Crystal record: LuH2I (R-3m)

This crystal was built from LuH2Br (R-3m; itself a constructed crystal) by replacing Br by I.

Our DFT code relaxed the cell in r2SCAN+D3(BJ), with our DFT code's soft PAW datasets, plane waves to 500 eV, Gaussian smearing of 0.02 eV. A copy was also relaxed with the hybrid HSE06+D3(BJ) (our DFT code) and rVV10 (our DFT code).

Computing times, on virtual CPUs of a shared AMD EPYC server
Method | k-points | One run
r2SCAN+D3(BJ) (our DFT code) | 7×7×7 | 42 s on 1 CPU
r2SCAN+D3(BJ) (VASP) | 7×7×7 | not given
rVV10 (our DFT code) | 7×7×7 | 25 s on 1 CPU
r2SCAN+rVV10 (VASP) | 7×7×7 | not given
DD-r2SCANH (VASP) | 4×4×4 | not given
HSE06+D3(BJ) (our DFT code) | 4×4×4 | 61 s on 1 CPU
One run is the wall time to compute the 8-atom cell from scratch, at fixed geometry with those k-points, plus any analysis of its bands, orbitals and charges, which differs between methods. One run of DD-r2SCANH (VASP) leaves out the run for its permittivity. Semilocal runs correct the energies, forces and stresses of HSE06+D3(BJ) (our DFT code) for a coarse k-mesh, and a single run's time leaves them out.

Spin-orbit coupling is left out of the properties listed below, though the crystal holds I. The formation energy's elemental references include the I2 molecule. HSE06+D3(BJ) (our DFT code): In tests on layered crystals, this functional made a layer's own lattice about 1% too small, and put the layers about 3% too close. The HSE06+D3(BJ) k-mesh is coarse, which can put its gap about 0.05 eV off.

data_LuH2I
_symmetry_space_group_name_H-M 'R-3m'
_symmetry_Int_Tables_number 166
_cell_length_a 3.751
_cell_length_b 3.751
_cell_length_c 32.672
_cell_angle_alpha 90
_cell_angle_beta 90
_cell_angle_gamma 120
loop_
_atom_site_label
_atom_site_fract_x
_atom_site_fract_y
_atom_site_fract_z
H1 0 0 0.1852
H2 0 0 0.4579
I1 0 0 0.2782
Lu1 0 0 0.1203

Property | Method and value
Band gap (eV) | r2SCAN+D3(BJ) gives 1.76, HSE06+D3(BJ) gives 2.15, rVV10 gives 1.54
Formation energy (eV/atom) | r2SCAN+D3(BJ) gives −1.085, HSE06+D3(BJ) gives −1.143, rVV10 gives −0.976
Volume per atom (Å³) | r2SCAN+D3(BJ) gives 16.59, HSE06+D3(BJ) gives 15.89, rVV10 gives 17.01
Bulk modulus (GPa) | HSE06+D3(BJ) gives 45, rVV10 gives 41

In r2SCAN+D3(BJ) the gap is indirect; the valence edge is mainly H s; the conduction edge is mainly Lu d. The hybrid DD-r2SCANH in the program VASP disagrees on the band gap, giving 2.77 eV. LDA in the program VASP disagrees on the band gap, giving 0.93 eV.

At 0 K, r2SCAN+D3(BJ) finds no imaginary vibration at the zone centre.